Computed properties of TaNb3Au2 (Imma)

This crystal was built from Nb2Au (P4/nmm; itself a constructed crystal) by replacing 25% of the Nb by Ta in an ordered pattern.

r2SCAN: meta-GGA DFT (our DFT code), gave the structure
HSE06: hybrid DFT (our DFT code), relaxed for itself
PBEsol: plane-wave DFT (our DFT code), relaxed for itself
PET-MAD-S 1.6: machine-learned potential, relaxed for itself

Computing times, on virtual CPUs of a shared AMD EPYC server
Method | k-points | One run
r2SCAN (our DFT code) | 7×7×7 | 2.4 min on 1 CPU
r2SCAN (VASP) | 7×7×7 | not given
PBEsol (our DFT code) | 7×7×7 | 1.8 min on 1 CPU
HSE06 (our DFT code) | 7×7×7 | 87 s on 16 CPUs
PET-MAD-S 1.6 | n/a | under 1 s on 1 CPU
One run is the wall time to compute the 12-atom cell from scratch, at fixed geometry with those k-points, plus any analysis of its bands, orbitals and charges, which differs between methods.

HSE06 tends to make a metal's bands too wide and its moments too large, so a GGA is often nearer to measurement. The density of states is a broadened average over interpolated bands, and can be 20% or more from the value at the Fermi level itself.

Formation energy (eV/atom): r2SCAN gives −0.137, HSE06 gives −0.141, PBEsol gives −0.134, PET-MAD-S 1.6 gives −0.132
Volume per atom (Å³): r2SCAN gives 17.76, HSE06 gives 17.64, PBEsol gives 17.35, PET-MAD-S 1.6 gives 17.85
Bulk modulus (GPa): PET-MAD-S 1.6 gives 148
Density of states within 0.4 eV of E_F (states/eV per atom): r2SCAN gives 0.72, HSE06 gives 0.56, PBEsol gives 0.76

It has no band gap in r2SCAN, and the states at the Fermi level are mainly Nb d and Ta d. It has none in HSE06 either.

At 0 K, PET-MAD-S 1.6 finds no imaginary vibration in a supercell of 48 atoms.

data_TaNb3Au2
_symmetry_space_group_name_H-M 'Imma'
_symmetry_Int_Tables_number 74
_cell_length_a 4.763
_cell_length_b 4.764
_cell_length_c 18.789
_cell_angle_alpha 90
_cell_angle_beta 90
_cell_angle_gamma 90
loop_
_atom_site_label
_atom_site_fract_x
_atom_site_fract_y
_atom_site_fract_z
Nb1 0 0.25 0.7074
Nb2 0 0.25 0.2078
Ta1 0 0.25 0.3785
Nb3 0 0.75 0.1224
Au1 0 0.25 0.542
Au2 0 0.25 0.0426